Relaxed structures: Pnma CaZrO3(100) on Fd-3m Ge(110)

1 cell of CaZrO3(100) on 2 of Ge(110), with [001] along [001]; the film is strained by +1.5% and +0.0% in the plane and −0.5% along its normal. The learned potential PET-MAD placed the film on the substrate, for up to three pairs of terminations. DFT then relaxed up to 6 Å on each side of the interface, with the rest of the substrate held and the rest of the film rigid, and the same atoms of each slab alone.

The interface (14 Ca, 44 Ge, 4 H, 42 O and 14 Zr atoms), relaxed in r2SCAN+rVV10:
118
Lattice="0 5.658 0 -8.0016 0 0 0 0 56" pbc="T T F"
H -7.991 1.942 7.066
H -3.99 1.942 7.066
H -6 5.136 7.062
H -1.999 5.136 7.062
Ge -7.998 2.852 8.308
Ge -3.997 2.852 8.308
Ge -5.997 4.229 8.308
Ge -1.997 4.229 8.308
Ge -5.998 0.001 10.279
Ge -1.997 0.001 10.279
Ge -7.998 1.418 10.279
Ge -3.997 1.418 10.279
Ge -8 2.829 12.282
Ge -3.999 2.829 12.282
Ge -5.999 4.246 12.281
Ge -1.998 4.246 12.281
Ge -6.001 0 14.282
Ge -2 0 14.282
Ge -4.001 1.415 14.282
Ge 0 1.415 14.282
Ge -4.001 2.829 16.283
Ge 0 2.829 16.283
Ge -6.001 4.244 16.283
Ge -2 4.244 16.283
Ge -6.001 0 18.283
Ge -2 0 18.283
Ge -4.001 1.415 18.283
Ge 0 1.415 18.283
Ge -4.001 2.829 20.284
Ge 0 2.829 20.284
Ge -6.001 4.244 20.284
Ge -2 4.244 20.284
Ge -6.001 0 22.284
Ge -2 0 22.284
Ge -4.001 1.415 22.284
Ge 0 1.415 22.284
Ge -8.001 2.841 24.271
Ge -4 2.806 24.304
Ge -5.986 4.238 24.284
Ge -2.014 4.238 24.284
Ge -6.001 0.026 26.266
Ge -1.998 0.026 26.265
Ge -8 1.425 26.253
Ge -4 1.45 26.361
Ge -6.077 4.116 28.155
Ge -1.919 4.117 28.154
Ge -8 2.537 28.411
Ge -3.998 2.717 28.484
O -6.164 5.028 29.836
O -1.825 5.028 29.835
Ca -3.993 0.381 30.54
Ca -7.993 0.638 30.895
Zr -5.997 3.383 31.12
Zr -1.986 3.384 31.119
O -7.992 3.018 31.413
O -3.991 3.885 31.437
O -5.654 1.469 31.831
O -2.33 1.47 31.831
O -6.218 4.418 32.821
O -1.764 4.418 32.82
O -7.993 1.114 33.515
Zr -6.001 0.626 33.744
Zr -1.982 0.627 33.743
Ca -3.991 3.571 33.72
Ca -7.992 3.462 33.995
O -3.991 0.145 34.059
O -5.578 2.326 34.896
O -2.404 2.326 34.897
O -6.445 5.157 35.476
O -1.541 5.159 35.478
Ca -3.986 0.692 36.345
O -7.991 2.848 36.392
Zr -5.992 3.456 36.626
Zr -1.992 3.457 36.627
Ca -7.995 0.564 36.907
O -3.994 4.065 36.862
O -5.54 1.754 37.776
O -2.442 1.755 37.775
O -6.445 4.584 38.343
O -1.539 4.583 38.343
Ca -3.996 3.392 39.214
O -7.994 1.236 39.261
Zr -5.992 0.627 39.493
Zr -1.992 0.627 39.494
O -3.989 0.018 39.727
Ca -7.988 3.522 39.774
O -5.541 2.328 40.643
O -2.447 2.329 40.643
O -6.445 5.157 41.211
O -1.541 5.159 41.213
Ca -3.986 0.692 42.08
O -7.991 2.848 42.126
Zr -5.992 3.456 42.36
Zr -1.992 3.457 42.361
Ca -7.995 0.564 42.642
O -3.994 4.065 42.596
O -5.54 1.754 43.511
O -2.442 1.755 43.51
O -6.453 4.604 44.064
O -1.534 4.602 44.066
Ca -3.993 3.396 44.875
O -7.994 1.229 45.059
Zr -5.988 0.587 45.256
Zr -1.996 0.587 45.258
O -3.992 0.03 45.5
Ca -7.992 3.541 45.509
O -5.585 2.439 46.25
O -2.402 2.439 46.25
O -6.404 5.196 46.977
O -1.583 5.197 46.98
O -7.994 3.109 47.921
Ca -3.992 0.549 48.021
Zr -5.896 3.286 48.003
Zr -2.091 3.286 48.004
Ca -7.994 0.782 48.244
O -3.992 4.009 48.417
O -5.857 1.589 48.933
O -2.129 1.59 48.936

The strained slab of Pnma CaZrO3(100) alone (14 Ca, 42 O and 14 Zr atoms), relaxed in r2SCAN+rVV10:
70
Lattice="0 5.658 0 -8.0016 0 0 0 0 32" pbc="T T F"
O -6.127 5.314 6.553
O -1.848 5.316 6.556
O -7.989 2.893 7.065
Ca -3.989 0.464 7.239
Ca -7.986 0.693 7.491
Zr -6.09 3.622 7.486
Zr -1.886 3.623 7.487
O -3.989 3.794 7.556
O -5.581 1.716 8.512
O -2.399 1.718 8.514
O -6.411 4.482 9.234
O -1.568 4.48 9.236
O -7.99 1.227 10.008
Ca -3.987 3.363 9.97
Zr -5.993 0.667 10.24
Zr -1.984 0.667 10.238
O -3.989 0.02 10.421
Ca -7.989 3.523 10.627
O -5.529 2.313 11.421
O -2.449 2.312 11.423
O -6.442 5.159 11.983
O -1.538 5.16 11.985
Ca -3.984 0.693 12.852
O -7.988 2.85 12.899
Zr -5.99 3.458 13.133
Zr -1.989 3.459 13.134
Ca -7.992 0.566 13.414
O -3.991 4.067 13.369
O -5.537 1.756 14.283
O -2.439 1.756 14.282
O -6.442 4.586 14.85
O -1.536 4.585 14.85
Ca -3.993 3.393 15.721
O -7.991 1.237 15.768
Zr -5.989 0.628 16
Zr -1.989 0.628 16.001
O -3.986 0.02 16.234
Ca -7.986 3.523 16.281
O -5.538 2.329 17.15
O -2.444 2.33 17.15
O -6.442 5.159 17.718
O -1.538 5.16 17.72
Ca -3.984 0.693 18.587
O -7.988 2.85 18.633
Zr -5.99 3.458 18.867
Zr -1.989 3.459 18.868
Ca -7.992 0.566 19.149
O -3.991 4.067 19.103
O -5.537 1.756 20.018
O -2.439 1.756 20.017
O -6.45 4.605 20.571
O -1.532 4.604 20.573
Ca -3.99 3.397 21.383
O -7.991 1.23 21.566
Zr -5.985 0.589 21.763
Zr -1.993 0.589 21.765
O -3.989 0.032 22.008
Ca -7.989 3.542 22.017
O -5.582 2.441 22.757
O -2.399 2.441 22.757
O -6.401 5.198 23.485
O -1.58 5.199 23.488
O -7.991 3.11 24.429
Ca -3.989 0.551 24.529
Zr -5.893 3.288 24.511
Zr -2.088 3.288 24.512
Ca -7.991 0.784 24.752
O -3.989 4.011 24.924
O -5.854 1.59 25.441
O -2.126 1.591 25.443
